Relaxed structures: amorphous Ni79Al14B7

A learned potential made each cell by melting and quenching, and DFT then relaxed it at 0 K.

A cell of the glass, with its volume free (Al15B7Ni82), relaxed in r2SCAN:
104
Lattice="10.3678 0 0 0 10.3678 0 0 0 10.3678" pbc="T T T"
Ni 2.602 1.966 0.005
Ni 6.45 9.101 0.034
Al 0.174 2.01 0.232
Ni 7.374 6.441 0.2
Ni 4.868 3.075 0.255
Ni 4.522 0.477 0.401
Ni 1.584 4.026 0.439
Al 3.634 5.234 0.528
Ni 9.427 4.245 0.672
B 1.728 8.806 0.666
Ni 6.919 4.031 0.945
Al 8.555 0.158 1.042
Ni 1.789 6.786 1.017
Ni 5.293 7.036 1.142
Ni 3.669 8.798 1.309
Ni 1.78 0.296 1.376
Ni 6.477 1.493 1.366
Ni 9.504 6.489 1.373
Ni 10.291 8.673 1.631
B 0.557 5.087 1.809
Ni 7.776 8.238 1.886
Ni 8.678 2.386 2.056
Ni 3.268 2.7 2.074
B 5.3 2.874 2.286
Ni 5.893 9.58 2.341
Ni 0.696 2.938 2.39
Ni 5.014 4.893 2.374
Ni 7.359 5.885 2.468
Ni 3.973 0.52 2.638
Ni 2.324 4.758 2.703
Al 3.444 6.8 2.923
Ni 1.918 8.775 2.943
Ni 9.393 4.678 3.121
Ni 0.795 6.612 3.136
Ni 8.023 0.149 3.284
Ni 6.92 3.708 3.321
Ni 1.893 1.113 3.546
Ni 5.813 7.356 3.451
Ni 6.006 1.547 3.72
Ni 9.061 7.542 3.734
Al 10.339 9.899 3.68
B 7.306 8.616 3.81
B 7.927 2.085 3.882
B 2.364 3.078 3.926
Ni 4.018 8.92 3.989
Ni 4.351 3.252 4.139
Ni 9.863 1.818 4.166
Ni 0.69 3.815 4.652
Ni 5.653 5.267 4.666
Ni 7.945 5.702 4.773
Ni 6.144 9.846 4.789
Al 4.039 0.948 5.009
Ni 2.114 7.287 5.046
Ni 2.916 4.922 5.068
Ni 8.442 3.517 5.195
Ni 0.016 5.94 5.16
Ni 2.099 9.769 5.288
Ni 8.404 9.199 5.387
Al 4.299 6.961 5.498
Ni 7.802 1.136 5.618
Ni 0.197 8.385 5.586
Ni 1.802 1.9 5.709
Ni 6.583 7.548 5.742
Ni 6.158 3.154 5.791
Ni 10.111 0.343 5.996
Ni 4.61 9.188 6.319
Ni 10.11 2.634 6.544
Ni 3.77 2.797 6.644
Al 8.744 7.046 6.555
Ni 4.735 4.87 6.828
Ni 5.638 1.112 6.939
Al 1.501 4.232 6.921
Ni 9.32 4.821 6.998
Ni 6.947 5.312 6.996
Ni 3.199 0.431 7.183
Ni 0.73 6.78 7.232
Al 6.891 9.498 7.238
Ni 2.935 6.064 7.406
Ni 2.727 8.353 7.415
Al 7.881 2.445 7.545
Ni 5.042 7.24 7.698
Al 1.101 10.001 7.692
Ni 9.443 8.869 7.775
Ni 1.715 2.126 8.179
Ni 5.824 3.321 8.295
Ni 9.839 1.266 8.352
Ni 7.26 7.438 8.418
Ni 4.8 9.468 8.695
Ni 4.119 1.706 8.755
Ni 10.216 3.682 8.831
Ni 3.315 4.02 8.8
Ni 9.479 6.255 8.986
Al 7.805 4.608 9.127
Ni 8.146 10.322 9.092
Al 1.427 5.665 9.242
Ni 6.245 1.119 9.345
Ni 5.435 5.505 9.325
Ni 0.985 7.996 9.324
Ni 3.476 7.381 9.597
B 5.545 7.537 9.602
Ni 2.612 9.914 9.558
Ni 8.181 2.339 9.992
Ni 0.136 10.075 10.015
Al 8.887 8.244 10.055

A cell of the glass, with its volume free (Al13B7Ni77), relaxed in r2SCAN:
97
Lattice="10.1168 0 0 0 10.1168 0 0 0 10.1168" pbc="T T T"
Ni 5.063 8.536 0.052
Ni 5.076 1.728 0.176
Ni 5.343 6.09 0.284
Ni 7.405 9.381 0.449
Ni 2.691 2.83 0.782
Ni 3.478 10.102 0.925
Ni 8.466 3.556 0.977
Ni 3.292 7.061 1.036
Ni 0.661 3.895 1.332
Al 9.655 9.145 1.267
Ni 1.376 0.849 1.4
Ni 4.589 4.02 1.389
Ni 0.776 6.514 1.388
Ni 8.355 7.096 1.435
Ni 1.759 8.694 1.749
Ni 8.399 1.174 1.82
B 10.094 2.146 1.939
Ni 6.482 2.601 2.022
Ni 6.823 5.12 1.957
Ni 2.52 4.96 2.11
Al 6.133 7.686 2.091
Ni 5.935 0.206 2.166
Al 4.033 1.662 2.504
Al 9.242 5.23 2.634
Ni 4.065 8.615 2.676
Ni 4.551 5.994 2.853
Ni 7.91 9.134 2.853
Ni 1.751 2.47 3.082
B 5.625 4.082 3.136
Al 2.101 6.952 3.334
Ni 9.917 7.695 3.323
Ni 0.017 0.439 3.397
Ni 2.458 0.049 3.606
Ni 9.534 2.955 3.614
Ni 3.738 3.812 3.746
Ni 7.618 6.64 3.806
Ni 7.696 1.146 4.113
Ni 7.437 3.87 4.072
Ni 1.214 4.546 4.112
Ni 5.611 2.287 4.272
Ni 5.431 7.581 4.426
B 9.101 9.223 4.417
Ni 4.921 10.06 4.443
Ni 3.331 1.868 4.93
Ni 5.602 5.156 4.863
Ni 3.292 8.139 4.902
Ni 3.178 5.662 5.039
Ni 7.142 9.025 5.063
Ni 0.955 8.988 5.183
Al 0.883 1.67 5.289
Al 9.022 5.191 5.337
B 2.586 3.769 5.547
Ni 0.952 6.511 5.474
Ni 9.015 7.646 5.586
Ni 8.605 2.683 5.938
B 6.608 2.814 5.85
Ni 9.122 0.213 6.048
Ni 6.883 6.784 6.109
Ni 3.046 10.061 6.077
Ni 6.631 0.865 6.297
Ni 4.627 3.431 6.297
Ni 0.668 4.027 6.454
Ni 4.561 6.658 6.545
Ni 7.114 4.497 6.676
Al 5.162 8.957 6.722
Ni 2.386 7.676 6.97
Ni 2.413 2.42 7.055
Ni 1.24 0.11 7.328
Ni 2.902 4.908 7.337
Ni 7.736 8.675 7.356
Ni 0.086 8.283 7.478
Ni 4.403 1.143 7.576
Ni 10.106 1.983 7.609
Ni 8.646 6.168 7.611
Ni 6.308 2.59 7.912
Al 0.879 6.009 7.855
Ni 5.401 5.093 8.094
Ni 6.148 7.318 8.354
Al 8.555 3.634 8.503
Ni 6.268 0.044 8.61
Al 8.849 0.158 8.615
Ni 3.116 9.154 8.569
Ni 3.761 6.833 8.753
Al 4.009 3.35 8.867
Al 1.214 3.483 8.927
Ni 2.471 1.283 9.178
B 4.413 0.204 9.327
Ni 9.016 7.793 9.398
Ni 1.557 7.515 9.504
Ni 0.863 9.686 9.558
Ni 7.578 5.687 9.667
Ni 9.868 5.345 9.782
Ni 7.459 1.717 9.854
Ni 6.307 3.809 9.939
Ni 2.433 5.186 9.881
Ni 9.934 1.847 10.044
B 6.962 7.512 10.11

A cell of the glass, with its volume free (Al15B7Ni81), relaxed in r2SCAN:
103
Lattice="10.34 0 0 0 10.34 0 0 0 10.34" pbc="T T T"
Ni 6.776 10.017 0.127
Ni 1.194 8.474 0.24
Ni 2.629 5.976 0.259
Ni 3.608 8.26 0.345
Ni 9.29 2.614 0.661
Ni 0.172 6.414 0.694
Ni 6.863 3.61 0.905
Ni 1.036 4.139 0.947
Ni 0.259 0.275 1.018
Ni 3.025 1.889 1.108
Ni 4.419 4.198 1.113
Ni 4.633 10.248 1.188
Ni 7.249 1.417 1.483
Al 8.308 7.136 1.495
Ni 5.953 8.087 1.513
Ni 8.894 4.826 1.564
Ni 6.483 5.693 1.844
Ni 8.393 9.678 1.812
Ni 4.231 6.434 2.107
Al 2.084 7.316 2.121
Ni 2.272 9.916 2.05
B 8.237 3.009 2.34
Ni 10.255 8.403 2.348
Al 1.131 2.126 2.436
Ni 5.265 2.163 2.486
B 3.78 0.697 2.717
Ni 9.216 1.379 2.745
Ni 2.362 4.471 2.828
Ni 6.346 10.065 2.921
Ni 0.323 6.09 3.225
Ni 4.018 8.714 3.158
Ni 9.95 3.692 3.307
Ni 7.014 3.995 3.444
Ni 4.714 4.481 3.401
Ni 7.557 8.132 3.502
Ni 0.507 0.078 3.578
Ni 8.306 5.905 3.644
Ni 3.215 2.321 3.69
Ni 5.83 6.497 3.932
Ni 7.24 1.713 3.985
Ni 1.591 8.379 4.128
Ni 3.051 6.385 4.215
Ni 4.825 0.534 4.418
Ni 8.664 10.051 4.419
Al 2.553 0.087 4.819
Ni 9.633 7.822 4.751
Ni 5.644 8.607 4.883
Ni 1.013 4.697 4.978
Ni 1.289 2.309 5.109
Al 5.324 2.705 5.065
B 1.065 6.713 5.075
Ni 9.334 1.928 5.201
Ni 3.311 4.186 5.215
Ni 8.765 4.3 5.301
B 7.644 8.683 5.439
Ni 6.435 4.702 5.645
Ni 7.704 6.671 5.812
Ni 3.299 8.252 5.836
Ni 6.882 0.268 5.877
Ni 0.349 10.168 5.879
Al 4.695 6.344 6.095
Ni 3.411 1.81 6.243
Ni 10.034 6.083 6.507
Ni 2.289 6.064 6.56
Ni 0.989 8.104 6.599
Al 7.514 2.652 6.737
Al 4.716 9.975 6.679
Ni 0.049 3.675 6.864
Ni 6.476 8.252 7.039
Ni 8.91 8.568 7.04
Ni 4.76 3.919 7.117
Ni 8.986 0.691 7.221
Al 2.358 3.735 7.33
Al 0.985 1.452 7.502
Ni 2.543 9.91 7.493
Ni 5.456 1.711 7.615
Ni 8.28 4.805 7.675
B 7.996 6.849 7.8
Ni 6.169 6.01 7.887
Al 7.046 10.167 8.216
Ni 4.511 7.93 8.292
Ni 3.744 5.601 8.439
Ni 9.302 2.626 8.532
Ni 0.35 9.586 8.455
Ni 3.182 1.799 8.618
Al 2.147 7.626 8.608
Ni 1.288 5.347 8.693
Ni 9.721 6.935 8.759
Ni 4.573 10.231 9.083
Ni 5.806 4.029 9.156
Ni 7.156 1.969 9.332
Ni 7.132 7.882 9.377
B 7.893 3.777 9.463
Ni 8.995 0.621 9.707
Ni 2.91 3.764 9.749
Ni 9.738 4.597 9.663
Ni 2.285 0.035 9.895
Ni 1.038 2.134 9.884
Ni 7.62 5.672 9.936
B 5.4 8.69 10.004
Al 9.247 8.759 10.136
Al 5.201 6.301 10.188
Al 5.058 2.022 10.3

A cell of the glass, with its volume free (Al13B7Ni77), relaxed in r2SCAN:
97
Lattice="10.0978 0 0 0 10.0978 0 0 0 10.0978" pbc="T T T"
Ni 1.654 1.764 0.039
Ni 2.832 5.626 0.276
Al 8.469 0.114 0.379
Ni 5.218 5.459 0.574
Ni 1.658 7.643 0.612
Ni 9.286 7.998 0.599
Ni 4.693 9.638 0.578
Ni 7.091 6.64 0.709
Al 9.251 5.688 0.754
Ni 0.04 3.543 0.886
Ni 7.382 4.042 0.859
Ni 0.727 9.821 0.926
Ni 6.462 1.266 1.353
Ni 2.469 3.488 1.43
Al 3.785 1.444 1.468
Ni 6.963 8.864 1.593
Ni 5.195 3.363 1.757
Ni 9.218 1.703 1.95
Ni 1.192 5.504 2.043
B 2.828 7.006 2.132
Ni 2.853 9.097 2.134
Ni 4.876 7.424 2.164
Ni 1.539 1.223 2.524
Ni 3.92 5.218 2.541
Ni 6.461 5.389 2.68
Ni 8.49 7.1 2.681
Ni 9.247 9.398 2.661
Ni 0.821 7.703 2.838
Ni 8.828 4.703 2.856
Ni 5.123 9.774 2.855
Al 7.417 2.851 3.005
Ni 0.615 3.282 3.235
B 2.255 4.42 3.291
Ni 7.322 0.389 3.463
Ni 3.162 2.732 3.561
Ni 5.358 1.937 3.809
Ni 2.484 6.248 4.049
Al 6.673 8.195 4.08
Al 3.299 0.466 4.158
Al 9.466 1.143 4.246
Ni 1.158 9.576 4.153
Ni 3.77 8.252 4.328
Ni 5.191 6.284 4.434
Al 0.117 5.855 4.54
Ni 7.778 6.073 4.644
Ni 9.322 8.167 4.715
Ni 6.604 4.09 4.906
Ni 9.105 3.596 5.014
Ni 4.25 4.168 5.073
Ni 1.437 1.747 5.185
Ni 1.81 4.093 5.173
Ni 5.488 10.023 5.283
Ni 7.316 1.858 5.381
Ni 1.686 7.785 5.616
B 5.502 2.572 5.684
Ni 7.964 9.802 5.859
Ni 3.685 1.969 6.033
Ni 3.492 6.122 6.189
Ni 5.006 7.933 6.351
Ni 2.884 9.791 6.433
Ni 7.46 7.585 6.455
Ni 9.496 1.683 6.561
Al 6.05 5.71 6.623
Al 0.443 9.699 6.565
Ni 8.648 5.366 6.717
Ni 1.248 5.754 6.783
Ni 9.799 7.43 6.929
Ni 0.344 3.674 7.061
Ni 5.67 1.188 7.244
B 6.425 9.303 7.235
Al 7.625 3.311 7.264
Ni 2.894 3.949 7.277
Ni 5.201 3.572 7.382
Ni 1.722 1.724 7.592
Ni 7.813 1.073 7.93
Ni 2.631 7.645 7.907
Ni 4.484 9.306 8.137
Ni 8.385 8.973 8.166
B 2.48 5.638 8.345
Ni 4.429 5.801 8.417
Ni 6.112 7.547 8.571
Ni 3.823 1.509 8.66
Ni 8.416 6.683 8.731
Ni 10.042 0.671 8.797
B 0.149 2.627 8.845
Ni 6.704 4.935 8.831
Ni 0.552 8.544 8.795
Ni 9.137 4.37 8.891
Ni 0.7 6.228 9.061
Ni 1.563 3.963 9.195
Ni 6.426 9.942 9.308
Ni 6.099 2.433 9.382
Al 2.508 9.717 9.397
Al 4.024 3.647 9.618
Ni 8.455 2.323 9.791
B 7.491 8.257 9.811
Ni 4 7.616 9.947

A cell of the glass, with its volume free (Al15B7Ni81), relaxed in r2SCAN:
103
Lattice="10.3259 0 0 0 10.3259 0 0 0 10.3259" pbc="T T T"
Ni 1.857 1.727 0.043
Ni 1.438 7.784 0.09
Ni 9.347 8.458 0.078
Ni 7.591 6.703 0.185
Ni 3.675 8.777 0.167
Ni 0.184 3.661 0.335
B 3.436 0.446 0.374
Ni 10.076 6.189 0.446
B 5.705 6.067 0.467
Ni 3.559 6.534 0.631
Ni 8.454 2.485 0.789
Ni 4.477 2.047 1.005
Ni 4.632 4.514 1.152
Al 7.22 8.9 1.207
Ni 1.789 9.941 1.278
Ni 8.506 4.819 1.467
Al 2.363 3.668 1.613
Ni 5.328 7.699 1.581
Ni 6.619 0.974 1.754
Al 0.233 1.75 1.9
Al 6.546 3.321 1.952
Ni 9.339 9.995 1.977
Ni 4.492 10.089 1.962
Ni 1.759 6.175 2.072
Ni 8.697 7.23 2.309
Ni 0.508 8.156 2.282
Ni 6.559 5.847 2.431
Al 3.046 8.215 2.524
Ni 2.73 1.46 2.563
Ni 0.234 4.502 2.589
Ni 8.79 3.098 3.132
Ni 4.124 6.06 3.128
Ni 4.376 3.389 3.176
Ni 7.436 9.812 3.412
Ni 1.04 10.268 3.49
Ni 5.289 8.647 3.707
Ni 5.101 1.061 3.767
Ni 2.386 4.572 3.837
Ni 0.924 2.603 4.03
Ni 8.486 5.414 3.972
B 2.387 6.536 4.004
Al 7.223 1.737 4.144
Ni 6.337 4.179 4.141
Ni 9.455 1.002 4.235
Ni 9.533 8.62 4.232
Ni 3.283 9.999 4.213
Ni 0.452 6.108 4.389
Al 7.381 7.653 4.351
B 10.061 4.184 4.639
Ni 1.637 8.276 4.584
Al 3.291 2.334 4.865
Ni 5.582 6.379 4.917
B 8.348 9.977 5.154
Ni 8.257 3.49 5.475
Ni 6.289 9.933 5.543
Ni 4.095 4.44 5.604
Ni 1.722 0.889 5.679
Al 4.084 8.224 5.69
Ni 5.799 2.342 5.878
Ni 1.546 4.068 5.913
Ni 2.341 6.461 6.049
Ni 7.972 6.335 6.212
Ni 10.203 9.973 6.156
Ni 4.207 0.578 6.256
Al 0.016 7.466 6.322
Ni 8.094 1.196 6.394
Al 10.176 2.41 6.378
Al 6.333 4.661 6.451
Ni 9.825 4.999 6.578
Ni 8.25 8.711 6.623
Ni 2.149 9.081 6.806
Ni 6.171 7.897 6.967
Ni 4.581 6.27 7.125
Ni 2.747 2.509 7.252
B 2.762 0.517 7.529
Ni 7.47 3.115 7.832
Ni 2.786 4.897 7.759
Al 6.311 0.577 7.851
Ni 4.961 3.327 7.899
Ni 0.867 1.047 8.018
Ni 4.387 9.26 8.017
Ni 9 10.287 8.209
Ni 0.841 3.645 8.324
Ni 6.807 5.977 8.33
Ni 0.765 6.174 8.255
Ni 8.926 7.068 8.41
Ni 0.37 8.677 8.384
Al 2.904 7.343 8.528
Ni 4.076 1.263 8.907
Ni 7.315 8.758 8.923
Ni 9.331 2.213 8.959
Al 8.964 4.723 9.047
Ni 4.612 5.294 9.232
Ni 2.245 9.886 9.171
Ni 5.385 7.566 9.427
Ni 3.109 3.43 9.579
Ni 6.438 2.057 9.768
B 5.015 3.355 9.878
Ni 0.029 0.27 10.145
Ni 6.76 4.397 10.111
Ni 1.875 5.304 10.055
Ni 5.59 10.092 10.117
Ni 8.01 0.355 10.22

A cell of the glass, with its volume free (Al13B7Ni77), relaxed in r2SCAN:
97
Lattice="10.1051 0 0 0 10.1051 0 0 0 10.1051" pbc="T T T"
Ni 3.987 8.384 0.128
Ni 1.737 4.628 0.241
Ni 9.494 3.632 0.298
Ni 5.867 9.794 0.568
Al 7.798 1.135 0.781
Ni 9.71 8.537 0.927
Ni 7.006 3.505 1.008
Ni 1.983 9.541 1.055
Ni 0.073 0.92 1.309
Ni 2.59 2.31 1.27
Ni 4.144 4.224 1.337
Ni 5.857 5.818 1.352
Ni 3.342 6.505 1.44
Al 5.211 2.074 1.587
B 0.174 4.953 1.725
Ni 8.344 6.231 1.683
Ni 7.452 8.362 1.73
Ni 0.929 6.774 2.094
Ni 5.131 8.094 2.229
Ni 3.902 0.261 2.385
Ni 0.604 3.037 2.4
Ni 8.589 4.147 2.507
Ni 2.171 4.781 2.589
Ni 6.306 0.053 2.75
Ni 7.61 2.071 2.984
Ni 2.895 8.178 3.033
Ni 1.81 1.031 3.134
Al 0.623 9.033 3.072
Ni 8.647 9.939 3.065
B 9.726 1.495 3.17
Ni 6.038 4.048 3.232
Ni 3.551 2.918 3.311
Al 4.354 5.876 3.412
Ni 6.658 6.642 3.42
Ni 8.99 7.3 3.626
Ni 0.206 5.071 3.992
Ni 5.498 1.693 4.06
Ni 4.593 9.32 4.375
Ni 9.244 2.939 4.509
Ni 1.219 7.15 4.486
Ni 7 8.776 4.455
Ni 7.882 4.991 4.551
Al 1.557 2.798 4.748
Ni 2.699 4.952 4.829
Ni 2.071 9.447 4.887
Ni 0.17 0.766 4.952
Al 7.898 0.807 5.183
Ni 3.442 1.304 5.164
Al 4.657 3.565 5.286
Ni 3.46 7.287 5.33
Ni 5.605 5.686 5.441
Ni 9.49 8.668 5.438
Ni 7.003 2.941 5.553
Ni 7.548 6.977 5.742
B 9.136 4.413 5.904
Ni 5.636 0.577 6.189
B 1.88 6.23 6.166
Ni 9.765 6.376 6.257
Ni 5.472 8.053 6.253
Ni 0.926 4.383 6.374
Ni 3.572 9.472 6.622
Ni 1.47 8.119 6.736
Ni 2.928 3.172 6.836
Ni 7.536 9.089 6.814
Ni 1.61 1.136 6.87
Ni 9.304 2.563 6.886
Ni 7.459 4.786 7.007
Ni 3.647 5.411 6.98
Al 9.691 0.003 7.348
Ni 5.51 3.183 7.437
Ni 7.431 1.199 7.625
Al 3.889 1.322 7.782
Al 5.755 6.221 7.891
Ni 3.66 7.611 7.964
Ni 1.469 6.035 8.133
Ni 8.088 7.069 8.067
Al 9.462 4.811 8.215
Al 5.549 9.354 8.339
Ni 1.077 3.197 8.443
B 2.605 4.452 8.4
Ni 10.099 8.148 8.615
Ni 2.206 9.429 8.637
Ni 7.681 3.163 8.809
Ni 9.4 1.489 9.141
Ni 5.83 1.724 9.338
Ni 3.583 3.071 9.342
Ni 8.009 9.358 9.292
Ni 3.78 5.726 9.418
Ni 5.604 4.285 9.461
Ni 1.598 1.328 9.552
Ni 7.602 5.416 9.666
B 0.344 9.842 9.688
Ni 6.263 7.512 9.839
Al 1.824 7.429 9.989
Ni 3.805 0.642 10.064
Ni 9.916 6.139 10.101
B 8.282 7.432 10.079
